Relaxed structures from a DFT study of the reaction GeH3C4H9(g) → GeH2C4H9* + H* (dissociative adsorption) at the two atoms of one dimer (bare Si and bare Si) on otherwise Cl-covered Si(001)-2×1

They can include metastable forms and reference structures, such as a clean host or a free molecule. Learned potentials proposed many of the starting structures, and made any amorphous part.

A slab (14 Cl, 32 H and 112 Si atoms), relaxed in r2SCAN+rVV10 with the first 64 atoms held:
158
Lattice="15.3748 0 0 0 15.3748 0 0 0 30" pbc="T T F"
H 1.922 0.789 6
H 5.766 0.789 6
H 9.609 0.789 6
H 13.453 0.789 6
H 1.922 3.055 6
H 5.766 3.055 6
H 9.609 3.055 6
H 13.453 3.055 6
H 1.922 4.633 6
H 5.766 4.633 6
H 9.609 4.633 6
H 13.453 4.633 6
H 1.922 6.899 6
H 5.766 6.899 6
H 9.609 6.899 6
H 13.453 6.899 6
H 1.922 8.476 6
H 5.766 8.476 6
H 9.609 8.476 6
H 13.453 8.476 6
H 1.922 10.742 6
H 5.766 10.742 6
H 9.609 10.742 6
H 13.453 10.742 6
H 1.922 12.32 6
H 5.766 12.32 6
H 9.609 12.32 6
H 13.453 12.32 6
H 1.922 14.586 6
H 5.766 14.586 6
H 9.609 14.586 6
H 13.453 14.586 6
Si 1.922 1.922 6.968
Si 5.766 1.922 6.968
Si 9.609 1.922 6.968
Si 13.453 1.922 6.968
Si 1.922 5.766 6.968
Si 5.766 5.766 6.968
Si 9.609 5.766 6.968
Si 13.453 5.766 6.968
Si 1.922 9.609 6.968
Si 5.766 9.609 6.968
Si 9.609 9.609 6.968
Si 13.453 9.609 6.968
Si 1.922 13.453 6.968
Si 5.766 13.453 6.968
Si 9.609 13.453 6.968
Si 13.453 13.453 6.968
Si 0 1.922 8.327
Si 3.844 1.922 8.327
Si 7.687 1.922 8.327
Si 11.531 1.922 8.327
Si 0 5.766 8.327
Si 3.844 5.766 8.327
Si 7.687 5.766 8.327
Si 11.531 5.766 8.327
Si 0 9.609 8.327
Si 3.844 9.609 8.327
Si 7.687 9.609 8.327
Si 11.531 9.609 8.327
Si 0 13.453 8.327
Si 3.844 13.453 8.327
Si 7.687 13.453 8.327
Si 11.531 13.453 8.327
Si 3.873 0 9.683
Si 7.657 0 9.686
Si 11.558 0 9.686
Si 15.341 0 9.686
Si 3.88 3.846 9.688
Si 7.655 3.842 9.681
Si 11.568 3.84 9.676
Si 15.346 3.844 9.685
Si 3.876 7.687 9.685
Si 7.653 7.687 9.686
Si 11.551 7.687 9.687
Si 15.343 7.687 9.685
Si 3.881 11.529 9.688
Si 7.656 11.533 9.681
Si 11.568 11.534 9.676
Si 15.346 11.531 9.685
Si 9.616 3.83 10.944
Si 9.616 11.545 10.944
Si 1.921 0 10.963
Si 9.608 0 10.972
Si 1.925 3.844 10.964
Si 1.922 7.687 10.963
Si 9.6 7.687 10.975
Si 1.925 11.531 10.964
Si 5.763 0 11.117
Si 13.448 0 11.122
Si 13.452 3.842 11.119
Si 5.772 3.851 11.129
Si 5.764 7.687 11.127
Si 13.445 7.687 11.116
Si 5.773 11.523 11.129
Si 13.452 11.532 11.119
Si 1.921 1.922 12.286
Si 9.605 1.925 12.288
Si 9.577 5.743 12.275
Si 1.923 5.766 12.286
Si 1.923 9.609 12.286
Si 9.577 9.632 12.274
Si 9.605 13.449 12.288
Si 1.921 13.453 12.286
Si 5.764 1.922 12.514
Si 13.448 1.923 12.521
Si 5.784 5.773 12.536
Si 13.451 5.769 12.515
Si 5.785 9.601 12.536
Si 13.451 9.606 12.515
Si 5.764 13.453 12.514
Si 13.448 13.451 12.521
Si 0.091 1.921 13.766
Si 3.75 1.923 13.768
Si 7.774 1.926 13.768
Si 11.432 1.925 13.775
Si 11.431 5.726 13.762
Si 0.093 5.766 13.767
Si 3.754 5.768 13.767
Si 7.8 5.825 13.804
Si 7.8 9.549 13.804
Si 0.093 9.609 13.767
Si 3.754 9.607 13.767
Si 11.431 9.649 13.762
Si 7.774 13.448 13.768
Si 11.432 13.45 13.775
Si 0.091 13.453 13.766
Si 3.75 13.453 13.767
Si 10.442 7.688 14.54
Si 0.711 0 14.98
Si 3.13 0 14.981
Si 8.392 0 14.977
Si 10.81 0 14.981
Si 0.711 3.843 14.979
Si 3.13 3.846 14.98
Si 10.778 3.834 14.994
Si 8.361 3.861 14.978
Si 0.711 7.687 14.982
Si 3.132 7.688 14.983
Si 0.711 11.532 14.979
Si 3.13 11.529 14.98
Si 8.361 11.513 14.978
Si 10.778 11.541 14.994
Si 8.246 7.687 15.224
Cl 0.006 0 16.915
Cl 3.831 0 16.916
Cl 7.689 -0.001 16.913
Cl 11.513 0 16.917
Cl 0.004 3.842 16.914
Cl 3.824 3.843 16.918
Cl 7.67 3.863 16.92
Cl 11.493 3.889 16.926
Cl 3.853 7.688 16.913
Cl 15.36 7.687 16.912
Cl 0.005 11.532 16.914
Cl 3.824 11.534 16.918
Cl 7.67 11.51 16.92
Cl 11.494 11.487 16.926

A molecule (4 C, 1 Ge and 12 H atoms), relaxed in r2SCAN+rVV10:
17
pbc="F F F"
Ge 1.163 0.267 2.017
C 1.018 0.05 0.078
C -0.379 0.3 -0.496
C -0.353 0.195 -2.019
H -1.334 0.411 -2.448
H 0.368 0.89 -2.453
H -0.069 -0.816 -2.326
C -1.412 -0.661 0.087
H -2.394 -0.497 -0.359
H -1.123 -1.697 -0.11
H -1.514 -0.545 1.167
H -0.677 1.322 -0.231
H 1.738 0.736 -0.375
H 1.348 -0.964 -0.174
H 2.627 0.434 2.418
H 0.39 1.51 2.453
H 0.601 -0.936 2.771

A slab (4 C, 14 Cl, 1 Ge, 44 H and 112 Si atoms), relaxed in r2SCAN+rVV10 with the first 64 atoms held:
175
Lattice="15.3748 0 0 0 15.3748 0 0 0 30" pbc="T T F"
H 1.922 0.789 6
H 5.766 0.789 6
H 9.609 0.789 6
H 13.453 0.789 6
H 1.922 3.055 6
H 5.766 3.055 6
H 9.609 3.055 6
H 13.453 3.055 6
H 1.922 4.633 6
H 5.766 4.633 6
H 9.609 4.633 6
H 13.453 4.633 6
H 1.922 6.899 6
H 5.766 6.899 6
H 9.609 6.899 6
H 13.453 6.899 6
H 1.922 8.476 6
H 5.766 8.476 6
H 9.609 8.476 6
H 13.453 8.476 6
H 1.922 10.742 6
H 5.766 10.742 6
H 9.609 10.742 6
H 13.453 10.742 6
H 1.922 12.32 6
H 5.766 12.32 6
H 9.609 12.32 6
H 13.453 12.32 6
H 1.922 14.586 6
H 5.766 14.586 6
H 9.609 14.586 6
H 13.453 14.586 6
Si 1.922 1.922 6.968
Si 5.766 1.922 6.968
Si 9.609 1.922 6.968
Si 13.453 1.922 6.968
Si 1.922 5.766 6.968
Si 5.766 5.766 6.968
Si 9.609 5.766 6.968
Si 13.453 5.766 6.968
Si 1.922 9.609 6.968
Si 5.766 9.609 6.968
Si 9.609 9.609 6.968
Si 13.453 9.609 6.968
Si 1.922 13.453 6.968
Si 5.766 13.453 6.968
Si 9.609 13.453 6.968
Si 13.453 13.453 6.968
Si 0 1.922 8.327
Si 3.844 1.922 8.327
Si 7.687 1.922 8.327
Si 11.531 1.922 8.327
Si 0 5.766 8.327
Si 3.844 5.766 8.327
Si 7.687 5.766 8.327
Si 11.531 5.766 8.327
Si 0 9.609 8.327
Si 3.844 9.609 8.327
Si 7.687 9.609 8.327
Si 11.531 9.609 8.327
Si 0 13.453 8.327
Si 3.844 13.453 8.327
Si 7.687 13.453 8.327
Si 11.531 13.453 8.327
Si 3.878 0 9.685
Si 7.662 0 9.685
Si 11.564 0 9.684
Si 15.346 0 9.683
Si 3.874 3.844 9.685
Si 7.656 3.842 9.68
Si 11.562 3.842 9.682
Si 15.337 3.845 9.688
Si 3.875 7.687 9.685
Si 7.664 7.687 9.683
Si 11.563 7.688 9.685
Si 15.341 7.687 9.683
Si 3.875 11.53 9.686
Si 7.655 11.534 9.68
Si 11.561 11.532 9.683
Si 15.338 11.53 9.687
Si 1.924 -0.001 10.964
Si 9.614 0 10.969
Si 1.919 3.843 10.961
Si 9.607 3.839 10.956
Si 1.92 7.687 10.96
Si 9.611 7.688 10.967
Si 1.92 11.53 10.962
Si 9.606 11.537 10.955
Si 5.771 0 11.121
Si 13.457 0 11.117
Si 5.769 3.845 11.12
Si 13.445 3.854 11.129
Si 5.771 7.688 11.114
Si 13.455 7.687 11.122
Si 5.769 11.53 11.12
Si 13.446 11.522 11.128
Si 1.924 1.922 12.286
Si 9.617 1.925 12.287
Si 1.916 5.765 12.283
Si 9.642 5.756 12.277
Si 1.916 9.608 12.285
Si 9.637 9.62 12.276
Si 1.924 13.451 12.286
Si 9.619 13.451 12.288
Si 5.773 1.924 12.519
Si 13.456 1.923 12.512
Si 5.774 5.772 12.515
Si 13.421 5.776 12.534
Si 5.774 9.603 12.517
Si 13.423 9.6 12.53
Si 5.773 13.452 12.518
Si 13.456 13.453 12.512
Si 0.094 1.923 13.767
Si 3.755 1.921 13.765
Si 7.789 1.925 13.773
Si 11.448 1.93 13.769
Si 0.08 5.766 13.76
Si 3.752 5.764 13.758
Si 7.802 5.757 13.752
Si 11.413 5.869 13.807
Si 11.413 9.51 13.797
Si 0.08 9.608 13.761
Si 3.752 9.607 13.76
Si 7.8 9.619 13.758
Si 11.45 13.446 13.773
Si 0.095 13.451 13.767
Si 3.756 13.453 13.766
Si 7.789 13.454 13.769
Si 8.668 7.687 14.787
Si 10.862 11.49 14.95
Si 0.714 0 14.978
Si 3.133 0 14.979
Si 8.412 0.002 14.981
Si 10.831 0.001 14.979
Si 0.713 3.848 14.977
Si 3.133 3.845 14.973
Si 8.445 3.849 14.965
Si 10.862 3.882 14.952
Si 0.698 7.687 14.973
Si 3.117 7.684 14.963
Si 0.713 11.526 14.977
Si 3.133 11.528 14.973
Si 8.447 11.533 14.961
Si 11.004 7.695 15.293
H 7.803 7.651 16.242
Cl 0.015 -0.001 16.917
Cl 3.837 -0.001 16.916
Cl 7.707 0.005 16.919
Cl 0.024 3.845 16.92
Cl 3.853 3.852 16.909
Cl 7.764 3.89 16.924
Cl 11.547 3.867 16.907
Cl 3.831 7.672 16.91
Cl 15.356 7.685 16.908
Cl 0.022 11.529 16.919
Cl 3.855 11.516 16.908
Cl 7.778 11.522 16.925
Cl 11.526 11.468 16.912
Cl 11.528 15.373 16.919
H 10.064 6.27 17.844
H 6.539 9.006 17.828
Ge 7.475 7.813 17.856
H 6.755 6.495 18.074
H 9.735 8.8 18.053
H 11.926 7.788 18.429
C 9.213 8.061 18.67
C 10.041 6.779 18.816
C 11.478 7.138 19.183
H 12.092 6.239 19.262
H 8.419 5.531 19.589
H 9.041 8.533 19.645
C 9.439 5.826 19.843
H 10.034 4.914 19.911
H 11.509 7.656 20.146
H 9.422 6.291 20.833

A slab (4 C, 14 Cl, 1 Ge, 44 H and 112 Si atoms), relaxed in r2SCAN+rVV10 with the first 64 atoms held:
175
Lattice="15.3748 0 0 0 15.3748 0 0 0 30" pbc="T T F"
H 1.922 0.789 6
H 5.766 0.789 6
H 9.609 0.789 6
H 13.453 0.789 6
H 1.922 3.055 6
H 5.766 3.055 6
H 9.609 3.055 6
H 13.453 3.055 6
H 1.922 4.633 6
H 5.766 4.633 6
H 9.609 4.633 6
H 13.453 4.633 6
H 1.922 6.899 6
H 5.766 6.899 6
H 9.609 6.899 6
H 13.453 6.899 6
H 1.922 8.476 6
H 5.766 8.476 6
H 9.609 8.476 6
H 13.453 8.476 6
H 1.922 10.742 6
H 5.766 10.742 6
H 9.609 10.742 6
H 13.453 10.742 6
H 1.922 12.32 6
H 5.766 12.32 6
H 9.609 12.32 6
H 13.453 12.32 6
H 1.922 14.586 6
H 5.766 14.586 6
H 9.609 14.586 6
H 13.453 14.586 6
Si 1.922 1.922 6.968
Si 5.766 1.922 6.968
Si 9.609 1.922 6.968
Si 13.453 1.922 6.968
Si 1.922 5.766 6.968
Si 5.766 5.766 6.968
Si 9.609 5.766 6.968
Si 13.453 5.766 6.968
Si 1.922 9.609 6.968
Si 5.766 9.609 6.968
Si 9.609 9.609 6.968
Si 13.453 9.609 6.968
Si 1.922 13.453 6.968
Si 5.766 13.453 6.968
Si 9.609 13.453 6.968
Si 13.453 13.453 6.968
Si 0 1.922 8.327
Si 3.844 1.922 8.327
Si 7.687 1.922 8.327
Si 11.531 1.922 8.327
Si 0 5.766 8.327
Si 3.844 5.766 8.327
Si 7.687 5.766 8.327
Si 11.531 5.766 8.327
Si 0 9.609 8.327
Si 3.844 9.609 8.327
Si 7.687 9.609 8.327
Si 11.531 9.609 8.327
Si 0 13.453 8.327
Si 3.844 13.453 8.327
Si 7.687 13.453 8.327
Si 11.531 13.453 8.327
Si 3.876 0 9.685
Si 7.661 0 9.686
Si 11.561 0 9.685
Si 15.344 0 9.685
Si 3.876 3.845 9.687
Si 7.654 3.843 9.684
Si 11.559 3.84 9.679
Si 15.338 3.846 9.689
Si 3.874 7.687 9.683
Si 7.664 7.687 9.683
Si 11.565 7.686 9.681
Si 15.34 7.687 9.684
Si 3.876 11.53 9.685
Si 7.656 11.532 9.682
Si 11.564 11.536 9.676
Si 15.339 11.529 9.688
Si 9.614 11.541 10.948
Si 1.923 0 10.965
Si 9.612 -0.001 10.971
Si 1.923 3.846 10.966
Si 9.608 3.838 10.957
Si 1.921 7.687 10.962
Si 9.616 7.684 10.962
Si 1.923 11.53 10.964
Si 5.768 0.001 11.121
Si 13.453 -0.001 11.119
Si 13.441 3.849 11.123
Si 5.766 3.851 11.129
Si 5.768 7.685 11.112
Si 13.452 7.687 11.121
Si 5.766 11.526 11.124
Si 13.443 11.526 11.122
Si 1.922 1.923 12.289
Si 9.616 1.924 12.288
Si 1.919 5.769 12.292
Si 9.645 5.755 12.276
Si 1.918 9.607 12.288
Si 9.661 9.623 12.256
Si 9.617 13.449 12.288
Si 1.923 13.452 12.288
Si 5.772 1.924 12.52
Si 13.448 1.922 12.513
Si 5.776 5.781 12.53
Si 13.405 5.768 12.522
Si 5.776 9.595 12.518
Si 13.408 9.607 12.522
Si 5.771 13.451 12.518
Si 13.448 13.451 12.514
Si 0.062 5.752 13.741
Si 0.064 9.621 13.741
Si 7.828 9.604 13.714
Si 0.089 1.921 13.765
Si 3.754 1.921 13.769
Si 7.787 1.926 13.772
Si 11.442 1.933 13.776
Si 3.75 5.772 13.787
Si 7.814 5.774 13.754
Si 11.412 5.875 13.812
Si 11.413 9.5 13.809
Si 3.75 9.603 13.78
Si 7.785 13.448 13.77
Si 11.442 13.44 13.778
Si 0.09 13.452 13.766
Si 3.755 13.453 13.768
Si 8.689 7.699 14.803
Si 0.622 7.686 14.944
Si 8.429 11.511 14.944
Si 0.71 -0.001 14.979
Si 3.129 0 14.981
Si 10.828 0 14.98
Si 0.702 3.847 14.976
Si 3.123 3.842 14.98
Si 8.436 3.853 14.963
Si 10.854 3.889 14.957
Si 3.029 7.69 14.968
Si 0.705 11.526 14.976
Si 3.126 11.53 14.977
Si 10.847 11.484 14.956
Si 8.408 15.373 14.98
Si 11.03 7.689 15.33
H 5.86 8.736 15.701
H 8.004 7.731 16.276
H 6.047 6.282 16.39
Ge 6.343 7.731 16.733
Cl 0.01 -0.001 16.917
Cl 3.831 -0.001 16.92
Cl 11.522 0 16.922
Cl 0.01 3.851 16.917
Cl 3.838 3.859 16.92
Cl 7.736 3.854 16.917
Cl 11.517 3.884 16.916
Cl 15.254 7.688 16.867
Cl 7.69 11.433 16.887
Cl 0.012 11.521 16.917
Cl 3.846 11.506 16.918
Cl 11.495 11.484 16.921
Cl 7.702 15.359 16.919
Cl 3.493 7.7 17.032
H 8.643 6.447 18.121
H 8.645 8.961 18.238
C 6.613 8.335 18.56
H 6.151 9.325 18.605
C 8.087 8.383 18.985
C 8.694 6.988 19.07
H 6.043 7.663 19.209
H 9.747 7.043 19.349
H 8.174 6.386 19.82
H 7.82 10.135 20.247
C 8.205 9.116 20.319
H 9.247 9.169 20.636
H 7.642 8.594 21.098

A slab (4 C, 14 Cl, 1 Ge, 44 H and 112 Si atoms), relaxed in r2SCAN+rVV10 with the first 64 atoms held:
175
Lattice="15.3748 0 0 0 15.3748 0 0 0 30" pbc="T T F"
H 1.922 0.789 6
H 5.766 0.789 6
H 9.609 0.789 6
H 13.453 0.789 6
H 1.922 3.055 6
H 5.766 3.055 6
H 9.609 3.055 6
H 13.453 3.055 6
H 1.922 4.633 6
H 5.766 4.633 6
H 9.609 4.633 6
H 13.453 4.633 6
H 1.922 6.899 6
H 5.766 6.899 6
H 9.609 6.899 6
H 13.453 6.899 6
H 1.922 8.476 6
H 5.766 8.476 6
H 9.609 8.476 6
H 13.453 8.476 6
H 1.922 10.742 6
H 5.766 10.742 6
H 9.609 10.742 6
H 13.453 10.742 6
H 1.922 12.32 6
H 5.766 12.32 6
H 9.609 12.32 6
H 13.453 12.32 6
H 1.922 14.586 6
H 5.766 14.586 6
H 9.609 14.586 6
H 13.453 14.586 6
Si 1.922 1.922 6.968
Si 5.766 1.922 6.968
Si 9.609 1.922 6.968
Si 13.453 1.922 6.968
Si 1.922 5.766 6.968
Si 5.766 5.766 6.968
Si 9.609 5.766 6.968
Si 13.453 5.766 6.968
Si 1.922 9.609 6.968
Si 5.766 9.609 6.968
Si 9.609 9.609 6.968
Si 13.453 9.609 6.968
Si 1.922 13.453 6.968
Si 5.766 13.453 6.968
Si 9.609 13.453 6.968
Si 13.453 13.453 6.968
Si 0 1.922 8.327
Si 3.844 1.922 8.327
Si 7.687 1.922 8.327
Si 11.531 1.922 8.327
Si 0 5.766 8.327
Si 3.844 5.766 8.327
Si 7.687 5.766 8.327
Si 11.531 5.766 8.327
Si 0 9.609 8.327
Si 3.844 9.609 8.327
Si 7.687 9.609 8.327
Si 11.531 9.609 8.327
Si 0 13.453 8.327
Si 3.844 13.453 8.327
Si 7.687 13.453 8.327
Si 11.531 13.453 8.327
Si 3.875 0 9.683
Si 7.661 0 9.685
Si 11.565 -0.001 9.682
Si 15.344 0 9.684
Si 3.875 3.845 9.687
Si 7.656 3.841 9.68
Si 11.562 3.843 9.684
Si 15.338 3.845 9.687
Si 3.874 7.687 9.684
Si 7.663 7.687 9.684
Si 11.562 7.687 9.686
Si 15.339 7.687 9.684
Si 3.875 11.53 9.686
Si 7.655 11.533 9.679
Si 11.563 11.532 9.682
Si 15.339 11.53 9.686
Si 1.923 0 10.964
Si 9.617 -0.001 10.964
Si 1.919 3.845 10.963
Si 9.606 3.84 10.957
Si 1.919 7.687 10.961
Si 9.611 7.684 10.969
Si 1.92 11.531 10.963
Si 9.607 11.534 10.953
Si 5.767 -0.001 11.116
Si 13.453 0.002 11.12
Si 5.77 3.848 11.121
Si 13.447 3.854 11.129
Si 5.77 7.686 11.115
Si 13.453 7.687 11.125
Si 5.77 11.528 11.12
Si 13.449 11.523 11.126
Si 1.923 1.923 12.286
Si 9.622 1.921 12.281
Si 1.916 5.767 12.285
Si 9.634 5.754 12.285
Si 1.918 9.608 12.285
Si 9.641 9.618 12.275
Si 9.619 13.45 12.281
Si 1.923 13.453 12.286
Si 5.766 1.922 12.512
Si 13.449 1.925 12.516
Si 5.775 5.775 12.522
Si 13.421 5.773 12.535
Si 5.774 9.601 12.519
Si 13.427 9.604 12.529
Si 5.768 13.451 12.514
Si 13.453 13.452 12.513
Si 7.787 1.915 13.749
Si 0.091 1.923 13.764
Si 3.753 1.923 13.768
Si 11.441 1.936 13.78
Si 0.081 5.77 13.763
Si 3.751 5.766 13.762
Si 7.799 5.764 13.771
Si 11.412 5.861 13.804
Si 11.419 9.517 13.793
Si 0.084 9.605 13.763
Si 3.752 9.609 13.762
Si 7.803 9.615 13.755
Si 11.444 13.446 13.771
Si 0.092 13.453 13.765
Si 3.753 13.453 13.767
Si 7.787 13.453 13.758
Si 8.689 7.693 14.803
Si 0.712 0.001 14.977
Si 3.131 0.001 14.979
Si 10.825 0.001 14.977
Si 0.707 3.848 14.973
Si 3.125 3.846 14.976
Si 8.412 3.83 14.957
Si 10.833 3.887 14.968
Si 0.71 7.688 14.983
Si 3.134 7.687 14.972
Si 0.71 11.527 14.973
Si 3.129 11.53 14.974
Si 8.428 11.533 14.956
Si 10.85 11.493 14.953
Si 8.407 15.373 14.972
Si 11.03 7.696 15.278
H 7.895 7.773 16.298
Cl 0.009 0 16.914
Cl 3.835 0.001 16.916
Cl 0.004 3.844 16.911
Cl 7.616 3.768 16.872
Cl 3.815 3.853 16.921
Cl 11.486 3.901 16.935
Cl 3.903 7.687 16.896
Cl 15.362 7.687 16.917
Cl 0.013 11.529 16.914
Cl 3.827 11.527 16.916
Cl 7.669 11.509 16.886
Cl 11.531 11.497 16.913
Cl 7.7 15.359 16.91
Cl 11.516 15.373 16.921
H 9.261 6.086 17.516
Ge 8.392 7.289 17.818
H 9.77 9.382 17.834
H 7.008 6.905 18.334
H 11.991 8.487 18.562
C 9.238 8.843 18.62
H 11.304 6.882 18.799
H 8.424 9.482 18.967
C 11.483 7.846 19.284
C 10.186 8.481 19.774
H 12.16 7.672 20.123
H 10.443 9.435 20.253
H 9.26 6.615 20.398
C 9.493 7.604 20.812
H 8.559 8.051 21.162
H 10.135 7.438 21.678

A slab (4 C, 14 Cl, 1 Ge, 44 H and 112 Si atoms), relaxed in r2SCAN+rVV10 with the first 64 atoms held:
175
Lattice="15.3748 0 0 0 15.3748 0 0 0 30" pbc="T T F"
H 1.922 0.789 6
H 5.766 0.789 6
H 9.609 0.789 6
H 13.453 0.789 6
H 1.922 3.055 6
H 5.766 3.055 6
H 9.609 3.055 6
H 13.453 3.055 6
H 1.922 4.633 6
H 5.766 4.633 6
H 9.609 4.633 6
H 13.453 4.633 6
H 1.922 6.899 6
H 5.766 6.899 6
H 9.609 6.899 6
H 13.453 6.899 6
H 1.922 8.476 6
H 5.766 8.476 6
H 9.609 8.476 6
H 13.453 8.476 6
H 1.922 10.742 6
H 5.766 10.742 6
H 9.609 10.742 6
H 13.453 10.742 6
H 1.922 12.32 6
H 5.766 12.32 6
H 9.609 12.32 6
H 13.453 12.32 6
H 1.922 14.586 6
H 5.766 14.586 6
H 9.609 14.586 6
H 13.453 14.586 6
Si 1.922 1.922 6.968
Si 5.766 1.922 6.968
Si 9.609 1.922 6.968
Si 13.453 1.922 6.968
Si 1.922 5.766 6.968
Si 5.766 5.766 6.968
Si 9.609 5.766 6.968
Si 13.453 5.766 6.968
Si 1.922 9.609 6.968
Si 5.766 9.609 6.968
Si 9.609 9.609 6.968
Si 13.453 9.609 6.968
Si 1.922 13.453 6.968
Si 5.766 13.453 6.968
Si 9.609 13.453 6.968
Si 13.453 13.453 6.968
Si 0 1.922 8.327
Si 3.844 1.922 8.327
Si 7.687 1.922 8.327
Si 11.531 1.922 8.327
Si 0 5.766 8.327
Si 3.844 5.766 8.327
Si 7.687 5.766 8.327
Si 11.531 5.766 8.327
Si 0 9.609 8.327
Si 3.844 9.609 8.327
Si 7.687 9.609 8.327
Si 11.531 9.609 8.327
Si 0 13.453 8.327
Si 3.844 13.453 8.327
Si 7.687 13.453 8.327
Si 11.531 13.453 8.327
Si 3.872 0 9.684
Si 7.654 0 9.682
Si 11.559 0 9.685
Si 15.342 0 9.683
Si 3.876 3.844 9.685
Si 7.659 3.843 9.682
Si 11.563 3.843 9.685
Si 15.341 3.845 9.686
Si 3.875 7.687 9.682
Si 7.663 7.687 9.685
Si 11.564 7.687 9.684
Si 15.342 7.687 9.686
Si 3.874 11.531 9.685
Si 7.658 11.533 9.681
Si 11.564 11.532 9.684
Si 15.341 11.53 9.686
Si 1.92 -0.001 10.964
Si 9.604 0 10.964
Si 1.921 3.842 10.962
Si 9.611 3.845 10.963
Si 1.923 7.686 10.962
Si 9.616 7.687 10.967
Si 1.92 11.53 10.963
Si 9.61 11.535 10.958
Si 5.763 0 11.118
Si 13.451 0 11.118
Si 5.771 3.844 11.117
Si 13.45 3.85 11.127
Si 5.767 7.687 11.113
Si 13.452 7.687 11.125
Si 5.769 11.532 11.116
Si 13.45 11.524 11.127
Si 1.919 1.921 12.286
Si 9.603 1.922 12.284
Si 1.924 5.764 12.283
Si 9.621 5.762 12.287
Si 1.922 9.607 12.286
Si 9.622 9.618 12.277
Si 1.918 13.451 12.286
Si 9.602 13.453 12.285
Si 5.764 1.922 12.514
Si 13.45 1.922 12.515
Si 5.781 5.767 12.512
Si 13.442 5.772 12.533
Si 5.777 9.608 12.508
Si 13.442 9.602 12.533
Si 5.763 13.453 12.514
Si 13.45 13.452 12.515
Si 7.797 9.592 13.749
Si 0.09 1.921 13.767
Si 3.749 1.922 13.766
Si 7.775 1.922 13.77
Si 11.434 1.921 13.762
Si 0.097 5.769 13.769
Si 3.762 5.758 13.754
Si 7.797 5.785 13.764
Si 11.426 5.792 13.794
Si 0.095 9.601 13.773
Si 3.762 9.615 13.754
Si 11.421 9.585 13.788
Si 0.089 13.451 13.768
Si 3.748 13.452 13.766
Si 7.773 13.453 13.772
Si 11.433 13.455 13.761
Si 0.712 -0.001 14.98
Si 3.13 0 14.978
Si 8.398 0 14.982
Si 10.817 0.001 14.977
Si 0.712 3.845 14.978
Si 3.131 3.845 14.977
Si 10.81 3.843 14.969
Si 8.393 3.855 14.965
Si 0.752 7.683 14.981
Si 3.169 7.687 14.959
Si 8.417 7.694 15
Si 0.71 11.527 14.978
Si 3.13 11.529 14.978
Si 8.39 11.515 14.959
Si 10.805 11.533 14.966
Si 10.836 7.69 15.076
H 7.806 7.712 16.357
Cl 3.837 0 16.913
Cl 11.528 0.004 16.911
Cl 3.831 3.847 16.915
Cl 11.466 3.789 16.927
Cl 15.371 3.845 16.911
Cl 7.685 3.891 16.908
Cl 0.123 7.663 16.945
Cl 3.931 7.686 16.878
Cl 7.693 11.442 16.904
Cl 3.83 11.529 16.916
Cl 15.367 11.52 16.911
Cl 11.44 11.601 16.932
Cl 0.011 15.372 16.917
Cl 7.702 15.37 16.921
Ge 11.712 7.814 17.313
H 12.71 8.966 17.337
H 12.462 6.519 17.605
H 9.21 6.33 17.807
H 9.597 8.902 18.091
C 10.202 8.101 18.529
H 7.449 7.88 18.641
C 9.361 6.842 18.768
C 7.985 7.211 19.317
H 11.063 5.604 19.352
H 7.372 6.32 19.47
H 10.596 8.487 19.475
C 10.065 5.868 19.707
H 9.493 4.943 19.808
H 8.085 7.721 20.28
H 10.167 6.311 20.702
